Relaxed point defects in Hf3InN (Cmcm)

Each is one defect in a periodic cell, named by the atoms that it adds and removes. Nearby atoms may have rearranged, and its site needn't be the most stable one. Unless it was free, the lattice is the bulk crystal's, which may come from another functional.

One N vacancy (Hf36In12N11), relaxed in r2SCAN:
59
Lattice="-9.9741 0 0 4.9871 5.876 9.0576 0 23.5041 18.1152" pbc="T T T"
N -6.609 0 0
N -3.365 0 0
In -8.32 2.915 2.28
In -4.987 2.905 2.269
In -1.655 2.915 2.28
Hf -6.643 4.446 4.226
Hf -3.331 4.446 4.226
Hf 0 4.444 4.22
N -8.307 5.878 4.538
N -4.987 5.89 4.543
N -1.667 5.878 4.538
Hf -4.987 5.507 6.838
Hf -1.679 5.479 6.804
Hf 1.679 5.479 6.804
In -4.987 8.824 6.805
Hf -3.253 7.337 8.739
Hf 0 7.319 8.733
Hf 3.253 7.337 8.739
N -6.644 11.752 9.058
N -3.33 11.752 9.058
N 0 11.752 9.058
Hf -8.302 10.311 9.379
Hf -4.987 10.309 9.384
Hf -1.672 10.311 9.379
Hf 0 12.141 11.322
Hf -6.641 12.168 11.329
Hf -3.333 12.168 11.329
In -8.315 14.653 11.325
In -1.659 14.653 11.325
Hf -6.653 16.177 13.278
Hf -3.321 16.177 13.278
Hf 0 16.19 13.259
Hf -4.987 13.19 13.914
Hf -1.666 13.203 13.894
Hf 1.666 13.203 13.894
In -3.328 14.727 15.847
In 3.328 14.727 15.847
Hf -1.654 17.213 15.844
Hf 1.654 17.213 15.844
Hf -4.987 17.239 15.85
Hf -3.315 19.069 17.794
Hf 0 19.071 17.789
Hf 3.315 19.069 17.794
Hf -8.24 22.043 18.434
Hf -1.734 22.043 18.434
Hf -4.987 22.061 18.44
Hf 0 23.873 20.335
In 0 20.556 20.367
Hf -6.666 23.901 20.369
Hf -3.308 23.901 20.369
N -3.32 23.502 22.634
N 0 23.49 22.63
N 3.32 23.502 22.634
Hf -1.656 24.934 22.946
Hf 1.656 24.934 22.946
Hf -4.987 24.936 22.953
In -3.333 26.465 24.892
In 0 26.475 24.904
In 3.333 26.465 24.892
